Relaxed point defects in LaTiSbO6 (P2/c)

Each is one defect in a periodic cell, named by the atoms that it adds and removes. Nearby atoms may have rearranged, and its site needn't be the most stable one. Unless it was free, the lattice is the bulk crystal's, which may come from another functional.

One interstitial H atom (HLa8O48Sb8Ti8, atomic moments summing to 0.6 μB), loosely relaxed in r2SCAN:
73
Lattice="0.0568 -9.0365 -5.2179 -0.0568 -9.0365 5.2179 -10.3335 0 -5.1592" pbc="T T T"
O -6.58 -8.535 -8.065
O -8.824 -9.529 -7.502
O -8.805 -6.778 -7.166
La -10.316 -11.075 -6.478
La -5.123 -11.07 -6.482
Ti -7.721 -8.352 -6.479
Sb -7.719 -5.303 -6.48
O -6.635 -6.779 -5.792
O -6.639 -12.943 -5.532
O -6.62 -9.53 -5.455
O -1.406 -9.509 -5.475
O -6.639 -3.899 -5.533
O -3.696 -8.6 -4.967
O -8.861 -8.532 -4.892
O -8.831 -14.171 -4.818
O -8.829 -5.126 -4.819
O -8.84 -11.289 -4.558
O -3.639 -11.294 -4.578
O -8.832 -2.253 -4.546
Sb -7.754 -12.765 -3.875
Sb -2.555 -12.77 -3.901
Ti -7.759 -9.713 -3.871
Ti -2.555 -9.722 -3.902
La -5.141 -7.014 -3.886
La 0.035 -7.009 -3.913
H -2.555 -6.884 -3.903
Sb -7.742 -3.729 -3.867
Ti -7.741 -0.676 -3.868
La -10.347 -6.983 -3.845
O -6.666 -11.288 -3.193
O -1.469 -11.293 -3.224
O -6.657 -2.252 -3.183
O -1.47 -14.166 -2.957
O -6.667 -14.163 -2.922
O -6.647 -8.54 -2.851
O -6.665 -5.135 -2.923
O -1.458 -5.099 -2.931
O -1.413 -8.597 -2.84
O -8.89 -9.534 -2.28
O -3.704 -9.505 -2.33
O -8.857 -12.937 -2.209
O -3.662 -12.942 -2.24
O -8.858 -3.909 -2.21
O -3.665 -3.911 -2.242
O -3.668 -15.823 -1.967
O -8.862 -6.784 -1.947
O -3.688 -6.783 -1.934
Ti -2.588 -17.402 -1.306
Sb -2.58 -14.341 -1.296
La -5.175 -11.079 -1.286
Ti -7.778 -8.362 -1.261
Ti -2.575 -8.366 -1.279
Sb -7.776 -5.309 -1.26
Sb -2.585 -5.305 -1.282
O -1.477 -15.82 -0.647
O -6.692 -6.786 -0.576
O -1.497 -6.788 -0.615
O -1.497 -12.948 -0.34
O -1.474 -9.549 -0.264
O -1.502 -3.905 -0.341
O -6.667 -9.536 -0.242
O -3.722 -8.55 0.296
O -8.909 -8.539 0.329
O -3.708 -14.136 0.352
O -3.695 -5.133 0.378
O -3.694 -11.288 0.625
Sb -2.61 -12.756 1.317
Ti -2.61 -9.72 1.316
La -5.207 -6.988 1.321
O -1.527 -11.288 2.01
O -1.5 -8.548 2.336
O -3.749 -9.544 2.893
La -0.045 -11.081 3.921
